Relaxed structures from a DFT study of interstitial B at the 1/2⟨110⟩ 60° dislocation in Rh (Fm-3m)

They can include metastable forms and reference structures, such as a clean host or a free molecule. Learned potentials proposed many of the starting structures, and made any amorphous part.

The defect in the dipole's cell (BRh630), relaxed in PBEsol with the first 411 atoms held:
631
Lattice="40.6923 0 -0.6684 1.2043 26.2167 0.6924 0 0 8.0214" pbc="T T T"
Rh 19.523 1.009 -0.283
Rh 39.639 9.877 -0.299
Rh 24.29 0.858 -0.246
Rh 25.884 3.016 -0.175
Rh 21.156 3.115 -0.21
Rh 22.783 5.244 -0.15
Rh 38.204 7.618 -0.202
Rh 27.461 5.187 -0.125
Rh 32.133 5.243 -0.098
Rh 36.815 5.379 -0.078
Rh 24.398 7.395 -0.107
Rh 29.011 7.377 -0.102
Rh 19.806 7.525 -0.113
Rh 33.62 7.463 -0.122
Rh 25.966 9.565 -0.075
Rh 30.534 9.587 -0.102
Rh 21.406 9.667 -0.066
Rh 40.088 3.338 0.003
Rh 22.964 11.813 -0.026
Rh 24.514 13.964 0.006
Rh 23.121 18.385 0.141
Rh 2.021 7.829 0.24
Rh 22.22 22.829 0.285
Rh 23.88 24.935 0.37
Rh 0.868 5.543 0.703
Rh 2.701 1.299 0.774
Rh 7.524 1.367 0.937
Rh 4.237 3.482 0.891
Rh 17.13 1.117 1.041
Rh 12.33 1.321 1.006
Rh 9.119 3.534 1.036
Rh 40.47 7.722 1.049
Rh 21.91 0.917 1.071
Rh 23.523 3.05 1.142
Rh 18.78 3.206 1.115
Rh 13.991 3.427 1.091
Rh 5.761 5.64 1.101
Rh 25.124 5.201 1.198
Rh 29.797 5.202 1.227
Rh 20.435 5.313 1.179
Rh 34.471 5.305 1.249
Rh 15.682 5.508 1.171
Rh 10.679 5.668 1.161
Rh 22.096 7.448 1.227
Rh 26.704 7.371 1.234
Rh 31.317 7.41 1.23
Rh 35.918 7.533 1.186
Rh 17.535 7.624 1.223
Rh 13.092 7.872 1.235
Rh 39.172 5.462 1.281
Rh 8.712 7.89 1.279
Rh 23.683 9.601 1.267
Rh 28.251 9.561 1.252
Rh 19.139 9.757 1.275
Rh 14.644 9.988 1.295
Rh 10.167 10.113 1.344
Rh 25.233 11.763 1.299
Rh 20.701 11.896 1.32
Rh 16.198 12.118 1.341
Rh 4.257 7.856 1.431
Rh 5.706 10.07 1.444
Rh 7.198 12.293 1.428
Rh 11.697 12.292 1.371
Rh 22.263 14.033 1.359
Rh 17.765 14.255 1.383
Rh 13.247 14.443 1.402
Rh 8.709 14.504 1.432
Rh 23.808 16.174 1.398
Rh 19.325 16.389 1.43
Rh 14.805 16.59 1.442
Rh 2.685 12.212 1.54
Rh 4.172 14.444 1.496
Rh 5.676 16.668 1.478
Rh 10.244 16.691 1.451
Rh 20.916 18.511 1.486
Rh 16.405 18.732 1.489
Rh 7.199 18.879 1.478
Rh 11.812 18.861 1.483
Rh 22.987 20.644 1.546
Rh 18.137 20.854 1.539
Rh 13.427 21.012 1.526
Rh 8.749 21.069 1.501
Rh 5.6 23.218 1.488
Rh 7.151 25.407 1.544
Rh 1.209 9.975 1.613
Rh 19.818 22.943 1.608
Rh 15.054 23.141 1.586
Rh 10.326 23.24 1.551
Rh 11.919 25.398 1.622
Rh 21.478 25.03 1.687
Rh 16.687 25.248 1.658
Rh 0.304 1.219 2.051
Rh 1.797 3.434 2.077
Rh 5.11 1.342 2.204
Rh 9.931 1.367 2.315
Rh 6.673 3.512 2.323
Rh 3.327 5.594 2.303
Rh 24.29 0.858 2.428
Rh 19.523 1.009 2.391
Rh 14.732 1.227 2.363
Rh 16.392 3.313 2.441
Rh 11.568 3.517 2.406
Rh 39.639 9.877 2.374
Rh 25.884 3.016 2.499
Rh 21.156 3.115 2.464
Rh 22.783 5.244 2.524
Rh 27.461 5.187 2.549
Rh 18.073 5.403 2.511
Rh 13.223 5.612 2.504
Rh 8.193 5.663 2.482
Rh 38.204 7.618 2.472
Rh 32.133 5.243 2.576
Rh 36.815 5.379 2.596
Rh 24.398 7.395 2.567
Rh 29.011 7.377 2.572
Rh 19.806 7.525 2.561
Rh 33.62 7.463 2.552
Rh 15.296 7.746 2.563
Rh 10.905 7.923 2.589
Rh 25.966 9.565 2.599
Rh 30.534 9.587 2.572
Rh 21.406 9.667 2.608
Rh 16.886 9.868 2.619
Rh 22.964 11.813 2.648
Rh 40.088 3.338 2.677
Rh 6.492 7.859 2.666
Rh 7.936 10.096 2.723
Rh 12.404 10.082 2.652
Rh 18.446 12.002 2.666
Rh 13.949 12.223 2.691
Rh 9.446 12.31 2.731
Rh 24.514 13.964 2.68
Rh 20.013 14.139 2.709
Rh 15.511 14.36 2.73
Rh 4.946 12.263 2.812
Rh 6.442 14.485 2.795
Rh 10.978 14.492 2.751
Rh 21.568 16.268 2.755
Rh 17.072 16.499 2.775
Rh 7.96 16.694 2.798
Rh 12.528 16.655 2.783
Rh 23.121 18.385 2.815
Rh 18.676 18.633 2.826
Rh 4.893 18.845 2.82
Rh 14.114 18.809 2.823
Rh 9.506 18.885 2.816
Rh 6.413 21.054 2.822
Rh 4.764 25.371 2.82
Rh 2.021 7.829 2.913
Rh 3.464 10.04 2.855
Rh 20.527 20.749 2.879
Rh 15.775 20.943 2.871
Rh 11.086 21.055 2.852
Rh 17.43 23.051 2.935
Rh 7.963 23.243 2.859
Rh 12.687 23.206 2.908
Rh 9.538 25.418 2.928
Rh 22.22 22.829 2.959
Rh 23.88 24.935 3.044
Rh 19.08 25.14 3.009
Rh 14.3 25.339 2.979
Rh 2.701 1.299 3.447
Rh 0.868 5.543 3.376
Rh 7.524 1.367 3.611
Rh 4.237 3.482 3.565
Rh 21.91 0.917 3.744
Rh 17.13 1.117 3.714
Rh 12.33 1.321 3.679
Rh 9.119 3.534 3.71
Rh 40.47 7.722 3.722
Rh 23.523 3.05 3.816
Rh 18.78 3.206 3.788
Rh 13.991 3.427 3.765
Rh 15.682 5.508 3.845
Rh 5.761 5.64 3.775
Rh 10.679 5.668 3.835
Rh 25.124 5.201 3.871
Rh 29.797 5.202 3.901
Rh 20.435 5.313 3.852
Rh 34.471 5.305 3.923
Rh 22.096 7.448 3.901
Rh 26.704 7.371 3.908
Rh 31.317 7.41 3.904
Rh 35.918 7.533 3.86
Rh 17.535 7.624 3.897
Rh 13.092 7.872 3.909
Rh 23.683 9.601 3.941
Rh 28.251 9.561 3.926
Rh 19.139 9.757 3.949
Rh 39.172 5.462 3.955
Rh 8.712 7.89 3.953
Rh 14.644 9.988 3.969
Rh 10.167 10.113 4.018
Rh 25.233 11.763 3.972
Rh 20.7 11.896 3.994
Rh 16.198 12.118 4.015
Rh 11.697 12.292 4.044
Rh 22.263 14.033 4.033
Rh 4.257 7.856 4.105
Rh 5.706 10.07 4.117
Rh 7.198 12.293 4.102
Rh 17.765 14.255 4.057
Rh 13.247 14.443 4.076
Rh 8.709 14.504 4.106
Rh 23.808 16.174 4.072
Rh 19.325 16.389 4.104
Rh 14.805 16.59 4.116
Rh 10.244 16.691 4.125
Rh 2.685 12.212 4.213
Rh 4.172 14.444 4.17
Rh 5.676 16.668 4.152
Rh 20.916 18.511 4.16
Rh 16.405 18.732 4.162
Rh 7.199 18.879 4.152
Rh 11.812 18.861 4.156
Rh 22.987 20.644 4.22
Rh 18.137 20.854 4.213
Rh 13.427 21.012 4.2
Rh 8.749 21.069 4.175
Rh 5.6 23.218 4.161
Rh 10.326 23.24 4.225
Rh 7.151 25.407 4.217
Rh 1.209 9.975 4.286
Rh 19.818 22.943 4.282
Rh 15.054 23.141 4.26
Rh 16.687 25.248 4.332
Rh 11.919 25.398 4.295
Rh 21.478 25.03 4.36
Rh 0.304 1.219 4.725
Rh 1.797 3.434 4.751
Rh 5.11 1.342 4.877
Rh 14.732 1.227 5.036
Rh 9.931 1.367 4.989
Rh 6.672 3.512 4.996
Rh 3.327 5.594 4.977
Rh 39.639 9.877 5.048
Rh 24.29 0.858 5.102
Rh 19.523 1.009 5.065
Rh 21.156 3.115 5.138
Rh 16.392 3.313 5.115
Rh 11.568 3.517 5.079
Rh 38.204 7.618 5.146
Rh 25.884 3.016 5.173
Rh 22.783 5.244 5.198
Rh 27.461 5.187 5.223
Rh 32.133 5.243 5.25
Rh 18.073 5.403 5.184
Rh 13.223 5.612 5.177
Rh 8.193 5.663 5.156
Rh 24.398 7.395 5.241
Rh 29.011 7.377 5.246
Rh 19.806 7.525 5.234
Rh 33.62 7.463 5.226
Rh 15.296 7.746 5.237
Rh 30.534 9.587 5.246
Rh 40.088 3.338 5.35
Rh 36.815 5.379 5.27
Rh 6.492 7.859 5.34
Rh 10.905 7.923 5.263
Rh 25.966 9.565 5.272
Rh 21.406 9.667 5.282
Rh 16.886 9.868 5.293
Rh 12.404 10.082 5.325
Rh 22.964 11.813 5.321
Rh 18.446 12.002 5.34
Rh 7.936 10.096 5.397
Rh 13.949 12.223 5.365
Rh 9.446 12.31 5.404
Rh 24.514 13.964 5.353
Rh 20.013 14.139 5.382
Rh 15.511 14.36 5.403
Rh 10.978 14.492 5.425
Rh 21.568 16.268 5.429
Rh 17.072 16.499 5.448
Rh 3.464 10.04 5.529
Rh 4.946 12.263 5.486
Rh 6.442 14.485 5.469
Rh 7.96 16.694 5.472
Rh 12.528 16.655 5.456
Rh 23.121 18.385 5.488
Rh 18.676 18.633 5.5
Rh 4.893 18.845 5.494
Rh 14.114 18.809 5.497
Rh 9.506 18.885 5.49
Rh 15.775 20.943 5.544
Rh 6.413 21.054 5.496
Rh 11.086 21.055 5.526
Rh 7.963 23.243 5.533
Rh 4.764 25.371 5.494
Rh 2.021 7.829 5.587
Rh 20.527 20.749 5.552
Rh 22.22 22.829 5.633
Rh 17.43 23.051 5.608
Rh 12.687 23.206 5.582
Rh 9.538 25.418 5.602
Rh 23.88 24.935 5.718
Rh 19.08 25.14 5.682
Rh 14.3 25.339 5.653
Rh 0.868 5.543 6.05
Rh 2.701 1.299 6.121
Rh 4.237 3.482 6.239
Rh 7.524 1.367 6.284
Rh 21.91 0.917 6.418
Rh 17.13 1.117 6.388
Rh 12.33 1.321 6.353
Rh 13.991 3.427 6.438
Rh 9.119 3.534 6.383
Rh 5.761 5.64 6.449
Rh 40.47 7.722 6.396
Rh 23.523 3.05 6.489
Rh 18.78 3.206 6.462
Rh 25.124 5.201 6.545
Rh 20.435 5.313 6.526
Rh 15.682 5.508 6.518
Rh 10.679 5.668 6.509
Rh 35.918 7.533 6.533
Rh 29.797 5.202 6.575
Rh 34.471 5.305 6.596
Rh 39.172 5.462 6.629
Rh 22.096 7.448 6.574
Rh 26.704 7.371 6.581
Rh 31.317 7.41 6.577
Rh 17.535 7.624 6.571
Rh 8.712 7.89 6.627
Rh 13.092 7.872 6.583
Rh 23.683 9.601 6.614
Rh 28.251 9.561 6.599
Rh 19.139 9.757 6.622
Rh 14.644 9.988 6.643
Rh 25.233 11.763 6.646
Rh 10.167 10.113 6.691
Rh 20.701 11.896 6.667
Rh 16.198 12.118 6.689
Rh 11.697 12.292 6.718
Rh 22.263 14.033 6.706
Rh 17.765 14.255 6.731
Rh 23.808 16.174 6.746
Rh 4.257 7.856 6.778
Rh 5.706 10.071 6.791
Rh 7.198 12.293 6.775
Rh 4.172 14.444 6.843
Rh 13.247 14.443 6.75
Rh 8.709 14.504 6.78
Rh 19.325 16.389 6.778
Rh 14.805 16.59 6.79
Rh 5.676 16.668 6.826
Rh 10.244 16.691 6.799
Rh 20.916 18.511 6.834
Rh 16.405 18.732 6.836
Rh 7.199 18.879 6.826
Rh 11.812 18.861 6.83
Rh 8.749 21.069 6.848
Rh 5.6 23.218 6.835
Rh 2.685 12.212 6.887
Rh 22.987 20.644 6.893
Rh 18.137 20.854 6.886
Rh 13.427 21.012 6.874
Rh 15.054 23.141 6.934
Rh 10.326 23.24 6.898
Rh 7.151 25.407 6.891
Rh 1.209 9.975 6.96
Rh 19.818 22.943 6.956
Rh 21.478 25.03 7.035
Rh 16.687 25.248 7.006
Rh 11.919 25.398 6.969
Rh 0.304 1.219 7.398
Rh 1.797 3.434 7.424
Rh 5.11 1.342 7.551
Rh 14.732 1.227 7.71
Rh 9.931 1.367 7.662
Rh 6.672 3.512 7.67
Rh 3.327 5.594 7.651
Rh 16.392 3.313 7.788
Rh 11.568 3.517 7.753
Rh 8.193 5.663 7.829
Rh 18.073 5.403 7.858
Rh 13.223 5.612 7.851
Rh 15.296 7.746 7.911
Rh 10.905 7.924 7.936
Rh 6.492 7.859 8.014
Rh 16.886 9.868 7.967
Rh 12.404 10.082 7.999
Rh 18.446 12.002 8.014
Rh 13.949 12.223 8.038
Rh 7.936 10.096 8.07
Rh 9.446 12.31 8.078
Rh 20.013 14.139 8.057
Rh 15.511 14.36 8.078
Rh 6.442 14.485 8.143
Rh 10.978 14.492 8.1
Rh 21.568 16.268 8.102
Rh 17.072 16.499 8.123
Rh 7.96 16.694 8.146
Rh 12.528 16.655 8.131
Rh 3.464 10.04 8.202
Rh 4.946 12.263 8.16
Rh 18.676 18.633 8.174
Rh 4.893 18.845 8.168
Rh 14.114 18.809 8.171
Rh 9.506 18.885 8.164
Rh 20.527 20.749 8.227
Rh 15.775 20.943 8.219
Rh 6.413 21.054 8.171
Rh 11.086 21.055 8.2
Rh 7.963 23.243 8.207
Rh 4.764 25.371 8.168
Rh 17.43 23.051 8.283
Rh 12.687 23.206 8.256
Rh 14.3 25.339 8.327
Rh 9.538 25.418 8.276
Rh 19.08 25.14 8.357
Rh 29.046 0.861 -0.197
Rh 35.099 9.696 -0.17
Rh 36.582 11.94 -0.231
Rh 33.528 14.035 -0.161
Rh 30.611 3.034 -0.11
Rh 35.333 3.158 -0.051
Rh 27.502 11.751 -0.057
Rh 32.039 11.809 -0.12
Rh 29.016 13.961 -0.053
Rh 33.823 0.935 -0.047
Rh 38.599 1.124 0.014
Rh 26.046 16.138 0.03
Rh 27.5 18.356 0.083
Rh 25.505 20.586 0.202
Rh 30.336 20.612 0.169
Rh 27.065 22.725 0.315
Rh 31.876 22.825 0.344
Rh 28.663 24.9 0.402
Rh 33.503 24.926 0.626
Rh 38.303 25.129 0.719
Rh 35.409 20.699 0.825
Rh 40.115 20.875 0.824
Rh 36.82 22.91 0.751
Rh 41.577 23.095 0.782
Rh 38.708 18.635 0.932
Rh 38.847 12.039 1.035
Rh 40.328 14.301 0.95
Rh 37.269 16.378 1.022
Rh 26.664 0.845 1.105
Rh 37.374 9.776 1.11
Rh 35.798 14.105 1.1
Rh 34.176 18.362 1.085
Rh 31.444 0.872 1.237
Rh 28.245 3.018 1.181
Rh 32.818 9.633 1.207
Rh 34.31 11.866 1.168
Rh 31.266 13.989 1.236
Rh 32.744 16.203 1.199
Rh 36.205 1.026 1.323
Rh 32.971 3.084 1.26
Rh 37.705 3.245 1.309
Rh 29.769 11.768 1.254
Rh 26.767 13.944 1.318
Rh 28.278 16.157 1.325
Rh 29.721 18.396 1.369
Rh 2.384 25.306 1.441
Rh 25.309 18.328 1.454
Rh 2.598 18.79 1.509
Rh 27.973 20.588 1.536
Rh 32.649 20.702 1.496
Rh 4.087 21.011 1.482
Rh 1.118 16.552 1.557
Rh 24.633 22.741 1.636
Rh 29.492 22.754 1.665
Rh 26.269 24.892 1.722
Rh 31.067 24.932 1.783
Rh 35.895 25.017 2.026
Rh 34.402 22.779 2.052
Rh 39.214 23.017 2.102
Rh 40.697 25.226 2.082
Rh 40.997 18.717 2.213
Rh 37.799 20.795 2.18
Rh 41.112 12.135 2.291
Rh 39.537 16.469 2.283
Rh 36.439 18.538 2.343
Rh 36.582 11.94 2.442
Rh 38.064 14.206 2.359
Rh 35.013 16.248 2.443
Rh 29.047 0.859 2.477
Rh 35.099 9.696 2.503
Rh 33.527 14.035 2.513
B 34.205 19.9 2.453
Rh 33.822 0.937 2.627
Rh 30.611 3.033 2.563
Rh 35.333 3.158 2.623
Rh 27.503 11.751 2.617
Rh 32.038 11.809 2.554
Rh 29.018 13.962 2.621
Rh 30.512 16.186 2.606
Rh 31.956 18.414 2.628
Rh 38.603 1.129 2.687
Rh 26.046 16.138 2.704
Rh 3.396 16.619 2.848
Rh 27.502 18.355 2.758
Rh 1.756 20.95 2.821
Rh 3.244 23.165 2.802
Rh 1.903 14.382 2.889
Rh 25.506 20.586 2.876
Rh 30.363 20.616 2.872
Rh 27.067 22.724 2.989
Rh 31.884 22.8 3.043
Rh 28.665 24.899 3.076
Rh 33.499 24.928 3.3
Rh 36.859 22.94 3.419
Rh 38.314 25.138 3.395
Rh 40.12 20.875 3.497
Rh 41.578 23.095 3.455
Rh 40.327 14.302 3.624
Rh 38.708 18.631 3.601
Rh 35.541 20.754 3.627
Rh 38.847 12.039 3.708
Rh 37.269 16.374 3.691
Rh 26.665 0.847 3.778
Rh 37.374 9.775 3.784
Rh 34.311 11.865 3.841
Rh 35.799 14.104 3.772
Rh 31.443 0.874 3.911
Rh 28.244 3.021 3.854
Rh 32.971 3.085 3.935
Rh 32.817 9.633 3.881
Rh 29.769 11.769 3.928
Rh 31.269 13.992 3.912
Rh 32.755 16.206 3.876
Rh 34.191 18.381 3.872
Rh 36.208 1.03 3.997
Rh 37.707 3.246 3.984
Rh 26.767 13.944 3.992
Rh 28.279 16.156 3.998
Rh 29.721 18.394 4.044
Rh 25.308 18.328 4.127
Rh 2.385 25.306 4.115
Rh 1.117 16.553 4.23
Rh 2.596 18.79 4.182
Rh 27.979 20.588 4.212
Rh 32.833 20.671 4.222
Rh 4.085 21.011 4.156
Rh 24.631 22.742 4.309
Rh 29.492 22.754 4.343
Rh 26.268 24.893 4.395
Rh 31.068 24.928 4.459
Rh 34.418 22.809 4.725
Rh 35.905 25.027 4.701
Rh 39.216 23.014 4.78
Rh 40.698 25.225 4.756
Rh 40.996 18.718 4.886
Rh 37.841 20.772 4.881
Rh 41.112 12.135 4.964
Rh 38.063 14.206 5.033
Rh 39.537 16.469 4.956
Rh 36.455 18.526 5.033
Rh 29.044 0.865 5.149
Rh 36.582 11.938 5.115
Rh 35.024 16.237 5.126
Rh 30.611 3.034 5.237
Rh 35.099 9.695 5.177
Rh 32.039 11.809 5.228
Rh 33.53 14.034 5.189
Rh 33.823 0.94 5.301
Rh 35.334 3.159 5.297
Rh 27.503 11.751 5.291
Rh 29.018 13.962 5.294
Rh 30.513 16.188 5.28
Rh 31.959 18.429 5.296
Rh 38.599 1.124 5.362
Rh 26.045 16.138 5.378
Rh 27.499 18.354 5.429
Rh 3.395 16.619 5.522
Rh 25.5 20.587 5.549
Rh 30.398 20.616 5.539
Rh 1.756 20.95 5.495
Rh 3.244 23.165 5.476
Rh 1.903 14.382 5.563
Rh 27.062 22.727 5.661
Rh 31.911 22.79 5.714
Rh 28.662 24.902 5.748
Rh 33.502 24.934 5.975
Rh 36.827 22.907 6.095
Rh 41.579 23.096 6.131
Rh 38.305 25.129 6.068
Rh 35.422 20.669 6.204
Rh 40.133 20.874 6.183
Rh 40.327 14.303 6.298
Rh 38.718 18.631 6.282
Rh 38.848 12.039 6.382
Rh 35.803 14.09 6.448
Rh 37.278 16.368 6.368
Rh 26.664 0.846 6.452
Rh 28.244 3.02 6.529
Rh 37.374 9.776 6.458
Rh 34.31 11.862 6.515
Rh 32.752 16.212 6.548
Rh 34.201 18.408 6.489
Rh 31.445 0.874 6.586
Rh 32.97 3.085 6.609
Rh 32.817 9.632 6.555
Rh 29.77 11.77 6.601
Rh 31.268 13.991 6.585
Rh 36.205 1.027 6.671
Rh 37.706 3.244 6.657
Rh 26.766 13.943 6.666
Rh 28.277 16.156 6.671
Rh 29.714 18.394 6.712
Rh 25.308 18.327 6.802
Rh 4.086 21.011 6.83
Rh 2.385 25.307 6.789
Rh 1.117 16.553 6.904
Rh 2.597 18.789 6.856
Rh 27.962 20.588 6.874
Rh 32.81 20.66 6.896
Rh 24.631 22.742 6.984
Rh 29.484 22.759 7.007
Rh 26.268 24.893 7.069
Rh 31.056 24.943 7.122
Rh 34.408 22.774 7.394
Rh 35.898 25.017 7.371
Rh 40.694 25.224 7.43
Rh 37.781 20.784 7.532
Rh 39.206 23.011 7.45
Rh 41.112 12.135 7.638
Rh 39.538 16.47 7.633
Rh 40.998 18.718 7.564
Rh 38.065 14.206 7.71
Rh 36.443 18.53 7.689
Rh 35.025 16.242 7.78
Rh 30.508 16.185 7.951
Rh 31.94 18.425 7.954
Rh 1.903 14.382 8.236
Rh 3.395 16.619 8.195
Rh 1.759 20.951 8.171
Rh 3.246 23.165 8.15
